Relaxed point defects in MgBi4O9 (P2/c)

Each is one defect in a periodic cell, named by the atoms that it adds and removes. Nearby atoms may have rearranged, and its site needn't be the most stable one. Unless it was free, the lattice is the bulk crystal's, which may come from another functional.

O in place of one Bi atom (Bi15Mg4O37, charge -1), loosely relaxed in r2SCAN:
56
Lattice="8.2559 -5.659 0.0698 -8.2559 -5.659 -0.0698 -0.9892 -5.659 -8.5311" pbc="T T T"
O -6.764 -11.305 -8.575
O 4.792 -11.541 -8.289
Bi 0.202 -15.423 -8.112
O -3.326 -11.548 -7.962
Bi 0.379 -9.564 -7.988
O -3.609 -14.249 -7.819
O -3.419 -8.532 -7.782
O -0.629 -13.435 -7.619
O -0.683 -7.717 -7.498
Bi 3.155 -12.78 -7.384
Bi -5.145 -12.592 -7.245
O -0.863 -10.706 -6.843
O -1.039 -5.061 -6.766
O -6.871 -8.97 -6.585
Mg -2.771 -10.094 -6.453
Mg 5.396 -9.952 -6.317
O 1.396 -8.854 -6.28
O 3.576 -10.803 -5.991
O -4.62 -10.809 -5.819
Bi -0.355 -12.733 -5.518
Bi -0.471 -6.981 -5.453
O -4.801 -7.861 -5.428
O 3.481 -7.928 -5.106
O 6.218 -8.572 -4.933
O -1.998 -8.545 -4.879
Bi -5.931 -9.611 -4.777
O -2.093 -11.494 -4.711
Bi 2.386 -9.797 -4.601
O -2.219 -5.84 -4.597
O 0.812 -11.111 -4.222
Bi -3.51 -7.31 -3.853
O 1.163 -5.503 -3.851
O -7.459 -8.482 -3.84
Bi 4.96 -7.285 -3.763
O 0.95 -8.522 -3.492
O -4.575 -9.125 -3.226
Bi -0.684 -9.96 -3.103
O -4.962 -6.081 -3.093
Bi -0.659 -4.307 -2.977
O 3.62 -8.976 -2.864
O 3.735 -6.213 -2.507
Mg 1.766 -6.893 -2.372
O 6.256 -7.986 -2.246
O -2.57 -7.888 -2.028
Mg -6.199 -6.768 -1.696
O -0.069 -6.3 -1.725
O 0.144 -11.813 -1.562
O 3.544 -9.298 -1.519
Bi 4.301 -4.243 -1.166
O 0.006 -3.505 -1.05
O -0.349 -9.279 -0.997
O 2.563 -8.419 -0.9
O 2.802 -2.679 -0.549
Bi -1.14 -1.713 -0.481
Bi -1.238 -7.373 -0.412
O 2.573 -5.386 -0.305

O in place of one Bi atom (Bi15Mg4O37, charge -3), loosely relaxed in r2SCAN:
56
Lattice="8.2559 -5.659 0.0698 -8.2559 -5.659 -0.0698 -0.9892 -5.659 -8.5311" pbc="T T T"
Bi 0.209 -15.415 -8.095
O -3.305 -11.506 -8.056
Bi 0.328 -9.593 -8.032
O -3.69 -14.235 -7.943
O -3.352 -8.394 -7.585
O -0.62 -7.69 -7.577
O -0.962 -13.549 -7.45
Bi 3.107 -12.752 -7.385
Bi -5.171 -12.437 -7.385
O -1.113 -5.129 -6.855
O -0.865 -10.699 -6.763
O -7.054 -8.914 -6.458
Mg -2.78 -10.058 -6.441
Mg 5.45 -9.777 -6.393
O 1.389 -8.849 -6.368
O -4.722 -10.63 -6.06
O 3.717 -10.674 -5.968
Bi -0.439 -12.704 -5.506
Bi -0.428 -7.004 -5.488
O -4.934 -7.747 -5.301
O 3.465 -7.679 -5.284
O -1.975 -8.585 -5.016
O 6.285 -8.626 -4.893
Bi -5.942 -9.572 -4.752
Bi 2.497 -9.598 -4.702
O -2.207 -11.594 -4.649
O -2.082 -5.93 -4.484
O 1.18 -11.082 -4.015
Bi -3.411 -7.424 -3.856
O 1.146 -5.482 -3.891
Bi 4.861 -7.465 -3.702
O -7.352 -8.444 -3.612
O 0.978 -8.412 -3.59
O -4.372 -9.358 -3.374
O 3.885 -9.262 -3.194
Bi -0.535 -9.994 -3.092
Bi -0.704 -4.287 -2.996
O -4.57 -6.36 -2.636
O 3.641 -6.285 -2.524
Mg 1.724 -6.912 -2.339
O -2.298 -8.181 -2.196
O 6.247 -8.044 -2.221
Mg -6.301 -6.852 -1.915
O -0.083 -6.293 -1.711
O 0.07 -11.871 -1.65
Bi 4.224 -4.353 -1.22
O -0.266 -9.272 -1.037
O -0.207 -3.639 -0.948
O 2.288 -8.337 -0.82
O 2.63 -2.801 -0.746
O 3.672 -8.482 -0.544
Bi -1.288 -7.412 -0.483
Bi -1.173 -1.729 -0.471
O 2.501 -5.47 -0.268
O -5.848 -5.658 -0.166
O 5.687 -5.901 0.042

O in place of one Bi atom (Bi15Mg4O37, charge -7), loosely relaxed in r2SCAN:
56
Lattice="8.2559 -5.659 0.0698 -8.2559 -5.659 -0.0698 -0.9892 -5.659 -8.5311" pbc="T T T"
Bi 0.366 -15.47 -8.157
O 4.809 -11.567 -8.24
O -3.41 -11.556 -8.123
Bi 0.353 -9.817 -8.036
O -3.616 -14.329 -7.93
O -3.35 -8.487 -7.673
O -0.559 -7.729 -7.627
O -0.857 -13.43 -7.484
Bi -5.267 -12.668 -7.477
Bi 3.074 -12.807 -7.436
O -1.103 -5.219 -6.807
O -1.024 -10.814 -6.62
Mg -2.863 -10.07 -6.436
Mg 5.446 -9.951 -6.41
O -7.104 -8.932 -6.253
O 1.376 -8.933 -6.311
O -4.756 -10.685 -6.072
O 3.723 -10.755 -5.868
Bi -0.46 -6.952 -5.58
Bi -0.598 -12.644 -5.494
O -4.834 -7.842 -5.367
O 3.294 -7.691 -5.172
O 6.085 -8.598 -4.994
O -2.001 -8.539 -5.026
Bi 2.467 -9.664 -4.66
Bi -5.878 -9.604 -4.712
O -2.348 -11.561 -4.57
O -2.094 -5.877 -4.445
O 0.963 -11.055 -4.198
O 1.097 -5.497 -3.952
Bi -3.462 -7.333 -3.897
Bi 4.749 -7.454 -3.692
O 0.907 -8.455 -3.55
O -4.288 -9.294 -3.358
O -7.146 -8.524 -3.329
Bi -0.621 -9.957 -3.102
O 3.823 -9.271 -3.114
O -4.894 -6.251 -3.006
Bi -0.634 -4.233 -2.989
O 3.527 -6.165 -2.642
Mg 1.68 -6.914 -2.483
O 6.241 -7.838 -2.275
O -2.381 -7.873 -2.163
Mg -6.225 -7.025 -1.828
O 0.002 -6.16 -1.664
O 0.162 -11.818 -1.616
Bi 4.491 -4.329 -1.203
O -0.373 -9.212 -1.065
O -0.35 -3.576 -0.994
O 2.236 -8.061 -0.934
O 3.636 -8.371 -0.67
O 3.026 -2.804 -0.723
Bi -1.228 -7.371 -0.452
Bi -1.127 -1.706 -0.45
O -5.633 -5.874 -0.237
O 3.097 -5.451 -0.029

O in place of one Bi atom (Bi15Mg4O37, charge -2, atomic moments summing to 0.9 μB), loosely relaxed in r2SCAN:
56
Lattice="8.2559 -5.659 0.0698 -8.2559 -5.659 -0.0698 -0.9892 -5.659 -8.5311" pbc="T T T"
O 4.773 -11.555 -8.481
O -6.697 -11.259 -8.541
Bi 0.165 -15.448 -8.121
O -3.342 -11.532 -7.994
Bi 0.385 -9.568 -7.986
O -3.593 -14.237 -7.806
O -3.335 -8.471 -7.714
O -0.67 -13.455 -7.607
O -0.614 -7.708 -7.497
Bi 3.198 -12.721 -7.39
Bi -5.136 -12.598 -7.228
O -0.875 -10.718 -6.865
O -1.086 -5.096 -6.806
O -6.948 -8.976 -6.564
Mg -2.769 -10.098 -6.46
Mg 5.413 -9.918 -6.319
O 1.424 -8.884 -6.3
O 3.664 -10.899 -6.112
O -4.639 -10.777 -5.866
Bi -0.377 -12.745 -5.508
O -4.838 -7.852 -5.418
Bi -0.41 -7.07 -5.39
O 3.485 -7.886 -5.102
O -1.995 -8.6 -4.892
O 6.207 -8.62 -4.888
O -2.149 -11.52 -4.758
Bi -5.956 -9.612 -4.802
Bi 2.424 -9.892 -4.602
O -2.167 -5.902 -4.53
O 0.707 -11.126 -4.242
Bi -3.508 -7.348 -3.857
O 1.138 -5.511 -3.883
O -7.466 -8.492 -3.828
Bi 4.936 -7.292 -3.738
O 0.794 -8.455 -3.552
O -4.557 -9.173 -3.262
Bi -0.733 -9.946 -3.12
O -4.933 -6.125 -3.055
Bi -0.684 -4.3 -2.987
O 3.641 -8.926 -2.772
O 3.689 -6.196 -2.502
Mg 1.716 -6.927 -2.413
O 6.322 -7.928 -2.261
O -2.55 -7.909 -2.042
O -0.064 -6.264 -1.7
Mg -6.137 -6.746 -1.626
O 0.235 -11.771 -1.472
O 3.602 -9.102 -1.399
Bi 4.291 -4.279 -1.188
O 0.007 -3.512 -1.051
O -0.36 -9.261 -1.017
O 2.454 -8.36 -0.892
O 2.802 -2.694 -0.571
Bi -1.079 -1.701 -0.473
Bi -1.241 -7.364 -0.418
O 2.589 -5.394 -0.258
